Relaxed surfaces of Ca2Pd5Au12 (R-3m)

Miller indices refer to the conventional cell with roughly a = 9.5 Å, c = 14.0 Å. A slab's termination, or an adsorbate's site, needn't be the most stable one. Unless it was free, the lattice is the bulk crystal's, which may come from another functional.

A (10-11) slab with CO added as an adsorbate (Au48CCa8OPd20), relaxed in RPBE with the first 61 atoms held:
78
Lattice="7.2779 0 0 1.837 14.4395 0 0 0 29.3686" pbc="T T F"
Pd 1.246 7.545 6.318
Au 5.581 1.4 7.35
Au 2.165 5.224 7.345
Au 6.373 8.768 7.37
Au 3.06 12.576 7.36
Au 2.805 0.445 7.608
Au 1.737 10.003 7.563
Au 0.846 2.543 7.749
Au 3.626 7.758 7.716
Ca 6.3 5.574 7.79
Ca 7.1 12.661 7.868
Au 3.576 3.102 8.583
Au 4.482 10.41 8.69
Pd 0.064 0.041 9.14
Pd 0.991 7.283 9.145
Pd 4.523 0.807 9.828
Au 6.167 3.078 9.828
Pd 1.397 4.345 9.839
Au 3.845 5.702 9.805
Au 7.144 10.209 9.845
Pd 2.258 11.607 9.83
Pd 5.409 8.027 9.852
Au 4.648 13.05 9.868
Pd 1.853 1.619 10.631
Pd 2.774 8.863 10.645
Au 6.469 5.68 10.96
Au 7.313 12.869 10.983
Au 6.3 1.092 11.945
Au 1.9 6.123 11.93
Au 7.212 8.281 11.988
Au 2.749 13.305 12.011
Ca 3.839 3.395 12.202
Ca 4.784 10.609 12.172
Au 8.65 10.818 12.349
Au 3.638 0.028 12.351
Au 0.484 3.625 12.357
Au 4.571 7.208 12.362
Pd 1.364 1.216 13.434
Pd 2.31 8.431 13.435
Au 6.381 2.439 14.507
Au 3.19 6.022 14.512
Au 7.314 9.619 14.518
Au 4.139 13.268 14.52
Ca 7.113 6.251 14.666
Ca 8.005 13.478 14.697
Au 3.74 1.366 14.881
Au 1.774 3.524 14.938
Au 4.652 8.555 14.923
Au 2.762 10.782 14.857
Au 4.483 3.967 15.909
Au 5.476 11.217 15.885
Pd 0.9 0.784 16.224
Pd 1.821 8.028 16.238
Pd 5.543 1.62 17.016
Pd 2.277 5.302 17.03
Au 4.785 6.569 17.04
Pd 6.429 8.84 17.041
Au 8.141 11.036 17.001
Pd 3.253 12.48 17.038
Au 5.645 13.878 17.024
Au 7.106 3.945 17.063
Pd 3.604 9.609 17.74
Pd 2.679 2.302 17.828
Au 8.314 13.67 18.175
Au 7.373 6.549 18.278
Ca 5.697 11.418 19.007
Au 7.343 1.901 19.142
Ca 4.668 4.106 19.094
Au 2.839 7.092 19.127
Au 8.168 9.2 19.244
Au 3.79 14.109 19.276
Au 4.619 0.87 19.514
Au 1.501 4.434 19.517
Au 5.377 8.252 19.521
Au 2.466 11.522 19.518
Pd 2.486 2.147 20.626
C 2.708 2.317 22.506
O 2.851 2.434 23.648
